Relaxed point defects in KGaSi2Sb4Se12 (P-42c)

Each is one defect in a periodic cell, named by the atoms that it adds and removes. Nearby atoms may have rearranged, and its site needn't be the most stable one. Unless it was free, the lattice is the bulk crystal's, which may come from another functional.

One interstitial Se atom (Ga4K4Sb16Se49Si8, charge -2), loosely relaxed in r2SCAN+rVV10:
81
Lattice="0 10.6897 -10.1797 10.6897 0 -10.1797 -10.6897 0 -10.1797" pbc="T T T"
Se 1.655 9.712 -26.774
Sb -2.809 8.447 -25.634
Sb 2.427 7.843 -25.195
Se 4.377 9.365 -24.399
Se -0.954 8.999 -23.927
K 0.478 5.64 -22.777
Se 3.784 6.629 -21.84
Se 1.566 9.505 -21.68
Se -4.304 9.416 -21.499
Se 6.369 9.363 -21.493
Sb -2.578 7.579 -20.774
Sb 2.31 2.956 -20.656
Ga -0.19 10.594 -20.47
Sb -7.767 8.424 -20.094
Sb 3.07 8.427 -19.882
Se -1.258 4.353 -19.329
Se 1.259 6.497 -19.292
Se -1.559 9.177 -19.095
Se 1.5 1.21 -18.96
Se 9.073 9.666 -19.035
Se 4.008 3.919 -18.914
Se -4.17 6.682 -18.905
Se 6.563 7.021 -18.776
Si -2.716 5.287 -17.851
Si 7.995 5.512 -17.857
Si 2.591 5.356 -17.845
Se 6.72 3.898 -16.883
Se -4.113 3.778 -16.834
Se -6.671 6.805 -16.792
Se 4.001 6.731 -16.707
Se 1.255 9.137 -16.678
Se -1.525 1.163 -16.527
Se 1.218 4.274 -16.363
Se -1.388 6.331 -16.327
Se 9.377 6.501 -16.32
Sb -3.036 8.202 -15.478
Sb 2.887 2.489 -15.434
Ga -0.159 10.437 -15.277
Ga 0.075 0.068 -15.09
Sb -2.55 2.896 -14.92
Sb 2.279 7.609 -14.93
Se -4.493 1.277 -14.264
Se 6.317 1.459 -14.308
Se 4.066 9.424 -14.233
Se 6.665 6.736 -13.912
Se -6.984 3.987 -13.761
Se -3.966 6.463 -13.752
Se -1.24 8.884 -13.755
Se 1.106 1.763 -13.731
Se 3.782 4.184 -13.663
Si 5.424 2.885 -12.771
K -0.629 5.379 -12.779
Si 5.226 8.111 -12.781
Si -5.437 2.677 -12.674
Si -5.387 7.901 -12.709
Se 7.026 4.263 -11.88
Se -1.502 1.298 -11.797
Se 9.594 1.692 -11.713
Se -3.982 3.932 -11.556
Se 3.895 6.678 -11.607
Se 1.155 9.165 -11.619
Se -6.586 1.251 -11.277
Se 4.828 1.434 -11.199
Sb -2.44 7.811 -10.442
Sb 2.469 2.237 -10.133
Sb 7.772 2.512 -10.093
Sb -2.384 2.289 -9.61
Se -1.301 4.69 -9.277
Se 1.222 6.643 -9.075
Se 3.938 4.008 -8.791
Se 0.111 1.62 -8.616
Se 3.102 0.43 -8.453
K -5.685 0.526 -7.819
Si 2.556 5.403 -7.69
K 6.191 0.237 -7.598
Se -2.041 0.633 -6.373
Se 1.22 4.298 -6.197
Sb 2.859 2.359 -5.491
Sb -2.324 2.768 -4.974
Se 0.975 1.52 -3.932
Ga -0.018 0.08 -0.094

One interstitial Se atom (Ga4K4Sb16Se49Si8, charge -1, atomic moments summing to 0.6 μB), relaxed in r2SCAN+rVV10:
81
Lattice="0 10.6897 -10.1797 10.6897 0 -10.1797 -10.6897 0 -10.1797" pbc="T T T"
Se 1.621 9.667 -26.752
Sb 2.404 7.836 -25.145
Se 4.322 9.402 -24.337
Se -1.014 8.968 -23.961
K 0.363 5.426 -22.877
Si 5.336 7.986 -22.852
Se 3.854 6.654 -21.765
Se 1.39 9.37 -21.677
Se -4.309 9.374 -21.511
Se 6.445 9.411 -21.459
Sb -2.526 7.618 -20.735
Sb 2.317 2.909 -20.62
Ga -0.261 10.644 -20.496
Sb -7.751 8.39 -20.12
Sb 2.962 8.344 -19.923
Se -1.287 4.294 -19.276
Se 1.257 6.41 -19.287
Se -1.644 9.299 -19.065
Se 9.082 9.636 -18.997
Se 1.515 1.162 -18.933
Se 4.007 3.856 -18.866
Se -4.145 6.718 -18.893
Se 6.58 6.966 -18.818
Si -8.026 5.444 -17.866
Si 7.998 5.46 -17.866
Si -2.732 5.295 -17.82
Si 2.598 5.298 -17.805
Se -4.12 3.806 -16.773
Se 6.697 3.892 -16.848
Se 4.019 6.696 -16.71
Se -6.639 6.864 -16.728
Se 1.352 9.252 -16.739
Se -1.591 1.143 -16.519
Se 9.397 6.464 -16.36
Se 1.215 4.234 -16.327
Se -1.382 6.366 -16.326
Sb -2.997 8.257 -15.491
Sb 7.855 8.38 -15.502
Sb 2.864 2.418 -15.422
Ga -0.092 10.522 -15.307
Ga 0.023 0.04 -15.099
Sb 2.316 7.683 -14.983
Sb -2.505 2.916 -14.906
Se 6.374 1.399 -14.27
Se 4.153 9.421 -14.28
Se -4.458 1.313 -14.22
Se 6.692 6.671 -13.918
Se -1.169 8.939 -13.809
Se 1.076 1.716 -13.723
Se -6.955 4.036 -13.714
Se 3.822 4.122 -13.699
Se -3.939 6.549 -13.733
Si 5.412 2.798 -12.753
K -0.368 5.516 -12.81
Si 5.259 8.062 -12.812
Si -5.461 2.669 -12.66
Se -1.6 1.288 -11.85
Se 6.938 4.194 -11.781
Se 9.608 1.677 -11.677
Se 3.866 6.66 -11.674
Se 1.166 9.157 -11.623
Se -4.033 4.015 -11.533
Se 4.643 1.327 -11.256
Se -6.549 1.235 -11.246
Sb -2.396 7.797 -10.432
Sb 2.525 2.596 -10.239
Sb 7.791 2.45 -10.038
Sb -2.706 2.356 -9.818
Se -1.326 4.587 -9.291
Se 1.26 6.599 -9.073
Se 0.208 1.697 -8.757
Se 4.119 4.166 -8.827
Se 2.773 0.755 -8.463
K -5.676 0.331 -7.686
K 5.997 0.11 -7.632
Se -1.924 0.765 -6.408
Se 1.308 4.267 -6.265
Sb 2.957 2.385 -5.462
Sb -2.329 2.82 -4.93
Se 1.071 1.546 -3.905
Ga -0.012 0.046 -0.067

One interstitial K atom (Ga4K5Sb16Se48Si8, charge +1), loosely relaxed in r2SCAN+rVV10:
81
Lattice="0 10.6897 -10.1797 10.6897 0 -10.1797 -10.6897 0 -10.1797" pbc="T T T"
Se 1.587 9.53 -26.978
Ga -0.075 10.609 -25.623
Sb 2.339 7.843 -25.202
Se 4.195 9.501 -24.397
Se -1.192 9.101 -24.132
K -0.228 5.835 -23.068
Si -5.241 7.991 -22.891
Si 5.275 8.119 -22.922
Se 3.835 6.675 -21.884
Se 1.03 9.101 -21.782
Se -4.222 9.454 -21.472
Se 6.375 9.409 -21.385
Sb -2.399 7.89 -20.507
Sb -7.736 8.173 -20.145
Sb 2.843 8.352 -20.144
Se -1.572 4.577 -19.418
Se 1.255 6.468 -19.273
Se 9.245 9.345 -19.049
Se 3.931 3.859 -18.854
Se 6.623 6.739 -18.939
Se -1.663 9.753 -18.916
Se -4.159 7.077 -18.743
K 0.328 2.597 -18.089
Si 2.722 5.494 -17.823
Si -8.01 5.28 -17.74
Si -2.793 5.56 -17.737
K 4.883 10.59 -17.739
Se -1.896 0.914 -16.772
Se 6.61 3.872 -16.762
Se 4.14 6.985 -16.828
Se -4.088 4.023 -16.682
Se -6.645 6.759 -16.675
Se 1.572 9.608 -16.511
Se 9.392 6.41 -16.395
Se -1.314 6.575 -16.329
Se 1.476 4.599 -16.095
Sb 7.726 8.255 -15.607
Sb 2.945 2.454 -15.516
Sb -2.92 8.479 -15.51
Sb -2.326 2.887 -15.118
Sb 8.264 2.985 -14.928
Sb 2.486 7.807 -14.933
Se -4.204 1.341 -14.263
Se 6.405 1.288 -14.187
Se 4.393 9.407 -14.161
Se 0.985 1.627 -14.085
Se -3.974 6.759 -13.856
Se -6.74 4.12 -13.804
Se 6.895 6.591 -13.774
Se 3.836 4.016 -13.668
Se -1.227 9.199 -13.743
Si -5.164 2.818 -12.83
Si 5.31 2.593 -12.669
K -0.021 5.344 -12.549
Se -3.684 4.216 -11.807
Se 4.06 6.528 -11.667
Se 1.146 8.717 -11.745
Se -1.043 1.688 -11.636
Se 6.744 4.013 -11.614
Se 9.631 1.659 -11.369
Se -6.104 1.403 -11.318
Se 4.237 1.227 -11.195
Sb -8.164 2.791 -10.712
Sb -2.433 7.702 -10.559
Sb 2.395 2.894 -10.372
Ga 0.078 10.429 -10.38
Ga -0.013 0.061 -10.183
Sb -2.861 2.477 -10.024
Sb 7.698 2.401 -9.818
Se -8.585 0.618 -9.297
Se -1.233 4.286 -9.107
Se 1.349 6.289 -9.114
Se 1.617 1.086 -8.737
Se 4.08 3.788 -8.578
Si -2.673 5.315 -7.668
K -4.899 0.302 -7.601
Se -1.489 1.266 -6.385
Se 1.262 4.236 -6.099
Sb 2.88 2.377 -5.252
Ga 0.001 0.07 -4.9
Se 1.117 1.712 -3.503

One interstitial Ga atom (Ga5K4Sb16Se48Si8, charge +3), loosely relaxed in r2SCAN+rVV10:
81
Lattice="0 10.6897 -10.1797 10.6897 0 -10.1797 -10.6897 0 -10.1797" pbc="T T T"
Se 1.519 9.509 -26.824
Ga -0.058 10.665 -25.389
Sb 2.331 7.766 -25.156
Se 4.251 9.368 -24.394
Se -1.088 9.03 -23.952
K 0.24 5.706 -22.49
Se 3.924 6.626 -21.795
Se 1.197 9.138 -21.665
Se 6.468 9.386 -21.463
Se -4.346 9.392 -21.415
Sb 2.391 2.893 -20.56
Sb -2.448 7.804 -20.609
Ga -0.196 10.631 -20.404
Sb -7.838 8.269 -20.216
Sb 2.973 8.278 -19.992
Se -1.27 4.29 -19.345
Se 1.339 6.4 -19.217
Se 1.654 1.023 -18.975
Se 9.126 9.569 -19.009
Se -4.134 6.755 -18.927
Se 6.696 6.758 -18.89
Se -1.734 9.599 -18.895
Se 4.072 3.785 -18.775
Si -2.711 5.313 -17.895
K 5.892 10.562 -17.865
Si 2.701 5.281 -17.754
K -5.89 10.403 -17.751
Si 8.012 5.382 -17.667
Se -4.099 3.834 -16.86
Se -6.702 6.705 -16.752
Se 1.731 9.591 -16.808
Se -1.65 1.077 -16.659
Se 4.139 6.711 -16.717
Se 6.623 3.934 -16.602
Se -1.338 6.42 -16.442
Se 1.261 4.256 -16.306
Se 9.472 6.417 -16.287
Sb -2.971 8.284 -15.664
Sb 2.801 2.316 -15.497
Sb 7.82 8.292 -15.444
Ga 0.169 10.631 -15.324
Sb -2.437 2.92 -15.063
Sb 2.444 7.809 -15.079
Sb 8.242 3.018 -14.765
Se 4.346 9.392 -14.261
Se 6.448 1.203 -14.235
Se -4.363 1.338 -14.223
Se -1.168 9.138 -14.023
Se 0.987 1.646 -13.821
Se -6.859 4.105 -13.813
Se -3.876 6.636 -13.842
Se 3.874 3.957 -13.742
Se 6.842 6.601 -13.724
K -0.188 5.779 -13.128
Si 5.343 2.542 -12.734
Si -5.385 2.737 -12.733
Si -5.329 8.008 -12.738
Si 5.34 8.001 -12.744
Se 3.846 6.585 -11.757
Se 9.683 1.654 -11.651
Se 6.791 3.978 -11.718
Se 1.103 9.065 -11.708
Se -1.35 1.531 -11.615
Se -3.932 4.116 -11.631
Se -6.405 1.317 -11.271
Se 4.226 1.2 -11.245
Sb 2.431 3.019 -10.754
Sb -2.326 7.788 -10.484
Ga 0.042 10.675 -10.257
Sb -3.154 2.256 -9.975
Sb 7.886 2.343 -9.973
Se 1.195 6.389 -9.21
Se -1.395 4.201 -9.096
Se 1.457 1.284 -8.917
Se 4.022 3.899 -8.867
Si 2.65 5.36 -7.815
Ga -0.014 2.756 -7.667
Se -1.501 1.289 -6.434
Se 1.346 4.189 -6.219
Sb 3.11 2.258 -5.326
Se 1.27 1.533 -3.727

One interstitial Ga atom (Ga5K4Sb16Se48Si8, charge +1), loosely relaxed in r2SCAN+rVV10:
81
Lattice="0 10.6897 -10.1797 10.6897 0 -10.1797 -10.6897 0 -10.1797" pbc="T T T"
Se 1.498 9.566 -26.622
Sb -2.92 8.516 -25.524
Sb 2.452 7.793 -25.056
Se 4.395 9.367 -24.303
Se -1.238 9.248 -23.73
K 0.362 5.623 -22.665
Se 1.317 9.074 -21.756
Se 4.062 6.588 -21.723
Se -4.569 9.18 -21.445
Se 6.512 9.429 -21.409
Sb -2.487 7.766 -20.739
Sb 2.348 2.882 -20.545
Sb -7.799 8.296 -20.229
Sb 3.028 8.281 -20.015
Se -1.227 4.305 -19.312
Se 1.384 6.362 -19.301
Se -1.656 9.677 -19.204
Se 1.655 1.031 -18.911
Se 4.151 3.786 -18.865
Se -4.034 6.787 -18.875
Se 9.095 9.708 -18.935
Se 6.713 6.983 -18.69
Si 2.731 5.23 -17.831
Si -2.635 5.322 -17.829
Si -8.08 5.481 -17.83
K -5.945 10.326 -17.675
Si 8.212 5.634 -17.644
Se 1.605 9.435 -16.884
Se -4.06 3.869 -16.793
Se -6.644 6.904 -16.751
Se 6.831 3.983 -16.703
Se 4.08 6.689 -16.726
Se -1.57 1.154 -16.52
Se 1.311 4.169 -16.391
Se -1.256 6.383 -16.355
Se 9.484 6.701 -16.106
Sb -2.939 8.207 -15.569
Sb 2.921 2.309 -15.533
Ga 0.082 10.593 -15.482
Sb 2.285 7.692 -15.118
Ga -0.031 0.076 -14.995
Sb -2.501 2.912 -14.913
Sb 8.413 2.817 -14.817
Se -4.468 1.307 -14.264
Se 4.129 9.317 -14.241
Se 6.47 1.249 -14.145
Se -1.144 9.16 -14.001
Se 4.014 4.035 -13.902
Se 6.749 6.616 -13.866
Se -6.942 4.127 -13.801
Se 1.179 1.732 -13.747
Se -3.752 6.574 -13.689
Si -5.526 2.684 -12.757
Si 5.146 7.839 -12.83
Si 5.394 2.683 -12.717
K 0.013 5.334 -12.708
Si -5.215 7.983 -12.656
Se 3.642 6.478 -11.787
Se 6.88 4.101 -11.719
Se 1.057 9.08 -11.656
Se 9.713 1.707 -11.612
Se -6.696 1.211 -11.451
Se -0.924 1.874 -11.493
Se -4.02 3.847 -11.523
Se 4.333 1.369 -11.185
Sb -3.294 1.481 -10.531
Sb 2.407 2.972 -10.431
Ga 0.139 0.053 -10.285
Sb -2.31 7.842 -10.349
Ga -10.649 0.016 -10.203
Sb 7.876 2.417 -9.969
Se 1.218 6.556 -9.098
Se -1.172 4.513 -8.925
Se 1.683 1.153 -8.768
Se 4.026 4.025 -8.674
Ga -2.558 2.656 -8.291
K 5.594 0.062 -7.682
Se -1.832 1.021 -6.499
Se 1.255 4.4 -6.161
Sb 2.893 2.501 -5.488
Se 1.047 1.599 -3.932

One interstitial Ga atom (Ga5K4Sb16Se48Si8, charge +2, atomic moments summing to 0.5 μB), loosely relaxed in r2SCAN+rVV10:
81
Lattice="0 10.6897 -10.1797 10.6897 0 -10.1797 -10.6897 0 -10.1797" pbc="T T T"
Se 1.533 9.503 -26.869
Ga -0.033 10.666 -25.436
Sb 2.318 7.76 -25.186
Se 4.232 9.367 -24.404
Se -1.101 9.057 -24.001
K 0.19 5.646 -22.599
Se 3.883 6.603 -21.83
Se 1.209 9.169 -21.683
Se 6.409 9.37 -21.457
Se -4.313 9.363 -21.405
Sb 2.438 2.878 -20.656
Sb -2.422 7.782 -20.581
Ga -0.16 10.652 -20.382
Sb -7.862 8.261 -20.223
Sb 2.965 8.263 -20.023
Se -1.298 4.279 -19.323
Se 1.303 6.408 -19.253
Se 1.667 1.045 -19.045
Se 9.104 9.588 -19.032
Se -4.126 6.748 -18.908
Se 6.696 6.76 -18.922
Se -1.703 9.593 -18.893
Se 4.067 3.827 -18.835
Si -2.716 5.305 -17.853
Si 2.675 5.294 -17.798
K -5.862 10.326 -17.8
Si 8.019 5.4 -17.685
K 5.864 10.684 -17.749
Se -4.093 3.852 -16.774
Se -6.75 6.696 -16.783
Se 4.1 6.739 -16.751
Se -1.58 1.125 -16.709
Se 1.677 9.61 -16.703
Se 6.6 3.987 -16.614
Se -1.335 6.44 -16.423
Se 1.262 4.262 -16.33
Se 9.456 6.449 -16.284
Sb -3.004 8.282 -15.662
Sb 2.821 2.331 -15.539
Sb 7.785 8.306 -15.473
Ga 0.11 10.671 -15.224
Sb -2.331 2.932 -15.055
Sb 2.455 7.804 -15.033
Sb 8.227 3.045 -14.8
Se 6.447 1.225 -14.22
Se 4.359 9.374 -14.209
Se -4.13 1.289 -14.132
Se -1.261 9.157 -13.98
Se 1.032 1.62 -13.854
Se -6.759 3.979 -13.93
Se -3.916 6.619 -13.856
Se 3.866 3.973 -13.775
Se 6.862 6.593 -13.747
K -0.204 5.779 -13.078
Si -5.294 2.714 -12.771
Si -5.363 7.994 -12.752
Si 5.321 2.569 -12.735
Si 5.363 7.963 -12.721
Se 6.747 3.998 -11.683
Se 3.877 6.565 -11.715
Se 1.103 9.081 -11.735
Se -1.293 1.541 -11.598
Se 9.596 1.653 -11.636
Se -3.887 4.124 -11.629
Se 4.197 1.216 -11.26
Se -6.321 1.311 -11.28
Sb 2.422 3.046 -10.702
Sb -2.339 7.805 -10.507
Sb -3.118 2.271 -9.978
Sb 7.826 2.354 -9.938
Se 1.18 6.383 -9.274
Se -1.375 4.185 -9.075
Se 1.469 1.296 -8.87
Se 4.01 3.94 -8.852
Si 2.555 5.329 -7.79
Ga 0.026 2.782 -7.613
Se -1.508 1.312 -6.449
Se 1.271 4.245 -6.231
Sb 3.263 1.841 -5.11
Se 1.148 1.622 -3.674
Ga 0.023 0.001 -0.107

One interstitial Si atom (Ga4K4Sb16Se48Si9, charge +4), loosely relaxed in r2SCAN+rVV10:
81
Lattice="0 10.6897 -10.1797 10.6897 0 -10.1797 -10.6897 0 -10.1797" pbc="T T T"
Se 1.833 9.623 -27.022
Ga 0.289 10.643 -25.514
Sb 2.471 7.836 -25.261
Se 4.378 9.399 -24.425
Se -1.137 9.189 -24.262
K -0.214 5.837 -23.351
Si -5.324 8.007 -22.911
Se 3.85 6.593 -21.937
Se 1.126 9.079 -21.931
Se -4.213 9.371 -21.438
Se 6.341 9.412 -21.407
Sb -2.284 7.791 -20.666
Ga 0.088 10.684 -20.473
Ga 10.388 10.652 -20.334
Sb 2.837 8.272 -20.229
Sb -7.704 8.284 -19.95
Se 1.151 6.396 -19.464
Se 1.327 1.398 -19.069
Se 4.002 3.942 -19.148
Se -1.352 4.136 -19.141
Se -1.522 9.596 -19.035
Se -3.909 6.7 -18.872
Se 6.522 6.737 -18.934
Se 8.85 9.654 -18.809
Si 2.598 5.358 -18.074
K -4.782 10.348 -17.918
Si -0.017 2.772 -17.812
Si -7.961 5.276 -17.703
K 4.789 10.309 -17.706
Si -2.614 5.391 -17.554
Se 6.564 3.806 -16.931
Se 3.911 6.646 -16.748
Se -6.513 6.69 -16.669
Se -1.373 1.396 -16.57
Se 1.502 9.545 -16.615
Se -4.034 3.98 -16.477
Se 1.318 4.128 -16.482
Se 9.331 6.409 -16.464
Se -1.154 6.435 -16.188
Sb 7.726 8.296 -15.682
Sb 3.28 2.208 -15.463
Sb -2.849 8.291 -15.392
Ga -0.087 10.678 -15.178
Sb 8.217 2.928 -15.12
Sb 2.298 7.78 -14.961
Sb -2.47 3.089 -14.585
Se -4.225 1.178 -14.243
Se 6.235 1.402 -14.235
Se 4.248 9.36 -14.216
Se 1.441 1.479 -13.881
Se 3.812 4.162 -13.808
Se 6.842 6.654 -13.835
Se -3.815 6.601 -13.671
Se -1.083 9.055 -13.714
Se -6.848 3.912 -13.642
Si -5.351 2.457 -12.716
Si 5.321 2.857 -12.721
Si -5.336 8.002 -12.725
K 0.231 5.816 -12.267
Se -3.871 3.926 -11.784
Se -0.911 1.705 -11.677
Se 9.194 1.472 -11.601
Se 6.815 4.179 -11.624
Se 3.901 6.645 -11.614
Se 1.182 9.218 -11.383
Se -6.49 1.172 -11.208
Se 4.413 1.395 -11.218
Sb -8.245 3.082 -10.889
Sb -2.462 7.839 -10.37
Sb 2.445 2.918 -10.324
Sb 7.38 2.211 -9.993
Sb -2.736 2.321 -9.998
Se -1.259 4.302 -9.18
Se 1.374 6.388 -8.995
Se 1.685 1.015 -8.799
Se 4.106 3.763 -8.505
Si -2.729 5.304 -7.74
Se -1.688 1.043 -6.475
Se 1.254 4.267 -6.095
Sb 2.743 2.301 -5.27
Se 0.896 1.697 -3.608

One interstitial Si atom (Ga4K4Sb16Se48Si9, charge +3, atomic moments summing to 0.5 μB), loosely relaxed in r2SCAN+rVV10:
81
Lattice="0 10.6897 -10.1797 10.6897 0 -10.1797 -10.6897 0 -10.1797" pbc="T T T"
Se 1.83 9.687 -27.005
Sb 2.482 7.877 -25.281
Se 4.41 9.41 -24.438
Se -1.132 9.22 -24.268
K -0.172 5.854 -23.348
Si -5.328 8.022 -22.912
Se 3.841 6.596 -21.951
Se 1.123 9.088 -21.908
Se -4.214 9.372 -21.43
Se 6.334 9.393 -21.399
Sb -2.283 7.785 -20.669
Ga 0.058 10.684 -20.444
Ga 10.4 10.67 -20.363
Sb 2.844 8.263 -20.222
Sb -7.727 8.298 -19.97
Se 1.179 6.369 -19.468
Se -1.322 4.132 -19.198
Se 1.35 1.396 -19.111
Se 4.02 3.898 -19.091
Se -1.515 9.545 -19.001
Se -3.912 6.69 -18.899
Se 6.524 6.751 -18.904
Se 8.872 9.656 -18.836
Si 2.599 5.318 -18.05
Si -0.017 2.741 -17.854
K -4.808 10.356 -17.896
Si -7.97 5.301 -17.733
K 4.814 10.325 -17.729
Si -2.628 5.343 -17.606
Se 6.585 3.845 -16.843
Se 3.908 6.628 -16.736
Se -6.52 6.726 -16.707
Se -1.384 1.422 -16.635
Se -4.031 3.904 -16.592
Se 1.516 9.506 -16.638
Se 1.288 4.095 -16.511
Se 9.349 6.453 -16.447
Se -1.183 6.383 -16.208
Sb 7.729 8.329 -15.676
Ga 0.239 0.028 -15.357
Sb 3.272 2.124 -15.393
Sb -2.858 8.253 -15.419
Ga -0.069 10.659 -15.214
Sb 8.281 2.924 -15.084
Sb 2.304 7.766 -14.957
Sb -2.54 3.202 -14.516
Se -4.179 1.208 -14.18
Se 6.334 1.387 -14.202
Se 4.246 9.364 -14.227
Se 1.336 1.539 -13.857
Se 3.852 4.126 -13.819
Se 6.84 6.676 -13.838
Se -1.089 9.038 -13.754
Se -6.809 3.915 -13.663
Se -3.832 6.574 -13.688
Si -5.342 2.464 -12.677
Si 5.349 2.828 -12.722
Si -5.331 7.995 -12.733
K 0.173 5.774 -12.29
Se 9.222 1.492 -11.628
Se -1.02 1.664 -11.625
Se -3.939 3.928 -11.622
Se 6.811 4.181 -11.617
Se 3.9 6.658 -11.616
Se 1.156 9.197 -11.412
Se -6.526 1.15 -11.224
Se 4.398 1.382 -11.226
Sb -8.213 3.1 -10.876
Sb 2.428 2.901 -10.364
Sb -2.467 7.825 -10.367
Sb 7.433 2.241 -9.981
Sb -2.777 2.318 -9.883
Se -1.271 4.304 -9.133
Se 1.345 6.416 -9.008
Se 1.684 1.022 -8.802
Se 4.089 3.801 -8.567
Si -2.724 5.327 -7.695
Se -1.673 1.051 -6.486
Se 1.28 4.29 -6.092
Sb 2.779 2.322 -5.289
Se 0.944 1.656 -3.638

One interstitial Sb atom (Ga4K4Sb17Se48Si8, charge +5), relaxed in r2SCAN+rVV10:
81
Lattice="0 10.6897 -10.1797 10.6897 0 -10.1797 -10.6897 0 -10.1797" pbc="T T T"
Se 1.579 9.511 -26.997
Ga 0 10.688 -25.596
Sb 2.269 7.706 -25.328
Se 4.146 9.318 -24.368
Se -1.118 9.095 -24.159
K -0.484 5.708 -22.988
Si -5.349 8.097 -22.83
Se 1.221 9.064 -21.864
Se 3.806 6.799 -21.834
Se 6.524 9.3 -21.51
Se -4.397 9.545 -21.346
Sb -2.492 7.981 -20.604
Ga -0.005 0.004 -20.191
Sb -2.824 2.564 -20
Sb -7.87 8.132 -19.997
Sb 2.797 8.881 -19.837
Se -1.226 4.521 -19.379
Se 1.755 1.177 -19.112
Se 1.27 6.867 -19.126
Se 8.944 9.508 -19.095
Se 3.737 3.98 -18.978
Se 6.956 6.704 -18.974
Se -1.648 9.89 -19.001
Se -4.08 6.973 -18.818
Si -2.61 5.517 -17.851
Si 2.637 5.682 -17.754
K -5.72 10.282 -17.617
Se -1.574 1.179 -16.82
Se -3.989 4.021 -16.808
Se -6.701 6.669 -16.81
Se 6.509 3.713 -16.725
Se 4.18 6.969 -16.734
Se 1.37 4.34 -16.425
Se 9.317 6.34 -16.417
Se -1.209 6.58 -16.4
Se 1.544 9.629 -16.414
Sb 2.962 2.409 -15.534
Sb -2.882 8.349 -15.506
Sb 7.727 8.276 -15.537
Sb -2.263 2.987 -15.152
Sb 8.186 2.871 -14.875
Sb 2.506 7.814 -14.884
Ga -0.001 10.684 -14.932
Se -4.135 1.373 -14.189
Se 6.36 1.194 -14.124
Se 4.332 9.494 -14.135
Se 1.12 1.587 -13.974
Se -6.778 4.143 -13.901
Se -3.905 6.546 -13.896
Se 3.856 3.997 -13.669
Se 6.832 6.696 -13.668
Se -1.041 8.845 -13.721
Si -5.43 2.669 -12.857
Si -5.248 8.024 -12.853
K 0.488 4.98 -12.81
Si 5.349 2.599 -12.648
Se -1.215 1.628 -11.685
Se -3.794 3.894 -11.656
Se 6.763 4.075 -11.631
Se 3.921 6.624 -11.634
Se 9.64 1.64 -11.478
Se 1.041 9.051 -11.475
Se -6.509 1.392 -11.336
Se 4.402 1.15 -11.162
Sb -8.769 2.678 -11.037
Sb -1.908 8.007 -11.021
Ga 0.003 0.002 -10.428
Sb 2.493 2.711 -10.422
Sb -5.342 5.343 -10.21
Sb -2.795 1.808 -9.662
Se 1.227 6.17 -9.199
Se -1.271 3.818 -8.941
Se 1.651 0.802 -8.821
Se 4.08 3.718 -8.634
Si 2.608 5.173 -7.669
Si -2.64 4.999 -7.568
K 5.741 0.405 -7.452
Se -1.547 1.055 -6.229
Se 1.209 4.106 -6.217
Sb 2.884 2.337 -5.325
Se 1.041 1.837 -3.539

One interstitial Sb atom (Ga4K4Sb17Se48Si8, charge +3), relaxed in r2SCAN+rVV10:
81
Lattice="0 10.6897 -10.1797 10.6897 0 -10.1797 -10.6897 0 -10.1797" pbc="T T T"
Se 1.513 9.588 -26.956
Sb 2.19 7.827 -25.244
Se 4.164 9.379 -24.521
Se -1.096 9.177 -24.004
Si -5.255 8.045 -22.798
K -0.012 5.694 -22.47
Se 3.842 6.572 -21.962
Se 1.164 8.994 -21.749
Se 6.35 9.385 -21.62
Se -4.269 9.504 -21.341
Sb 2.468 3.015 -20.615
Sb -2.45 7.87 -20.465
Ga -0.059 10.529 -20.393
Sb 3.012 8.213 -20.113
Sb -7.784 8.267 -20.069
Se -1.306 4.376 -19.329
Se 1.399 6.388 -19.209
Se 9.135 9.636 -19.214
Se 1.607 1.214 -19.021
Se 4.154 3.825 -18.792
Se -4.149 6.889 -18.765
Se 6.587 7.034 -18.832
Se -1.612 9.656 -18.803
K 5.869 10.452 -17.969
Si -2.737 5.362 -17.84
Si 7.955 5.558 -17.758
Si 2.787 5.311 -17.743
Se -4.145 3.853 -16.884
Se -1.687 1.076 -16.797
Se 6.745 3.917 -16.697
Se -6.882 6.549 -16.73
Se 4.209 6.699 -16.638
Se 1.592 9.347 -16.57
Se -1.306 6.389 -16.386
Se 1.314 4.288 -16.33
Se 9.445 6.521 -16.343
Sb -2.85 8.325 -15.578
Sb 2.827 2.378 -15.445
Sb 7.794 8.338 -15.415
Ga -0.067 0.04 -15.343
Sb -2.46 2.873 -15.155
Sb 2.547 7.646 -14.882
Ga 0.25 10.422 -14.917
Sb 8.23 3.107 -14.68
Se -4.357 1.271 -14.303
Se 6.395 1.335 -14.223
Se 4.408 9.34 -14.182
Se -6.844 4.049 -13.987
Se -4.02 6.613 -14.009
Se 0.935 1.681 -13.882
Se -1.101 8.848 -13.722
Se 3.768 3.995 -13.593
Se 6.958 6.655 -13.602
K -0.285 5.371 -13.092
Si -5.375 2.721 -12.859
Si -5.43 7.993 -12.885
Si 5.308 2.599 -12.663
Se -3.876 4.159 -11.883
Se 9.719 1.802 -11.723
Se 1.344 9.17 -11.677
Se 6.734 4.027 -11.619
Se 4.011 6.613 -11.572
Se -1.136 1.657 -11.425
Se -6.324 1.4 -11.271
Se 4.266 1.138 -11.246
Sb 2.398 2.834 -10.683
Sb -2.443 7.806 -10.582
Sb 7.93 2.368 -9.968
Sb -3.144 2.515 -10.03
Se -1.566 4.639 -9.353
Se 1.164 6.368 -9.302
Se 3.974 3.867 -8.877
Se 1.785 0.899 -8.847
Sb -0.298 2.348 -7.937
Si 2.501 5.252 -7.854
K -5.89 0.029 -7.614
Se 1.171 3.974 -6.346
Se -1.513 1.026 -5.936
Sb 3.086 2.12 -5.387
Se 1.494 1.4 -3.567
Ga 0.111 0.083 -0.187
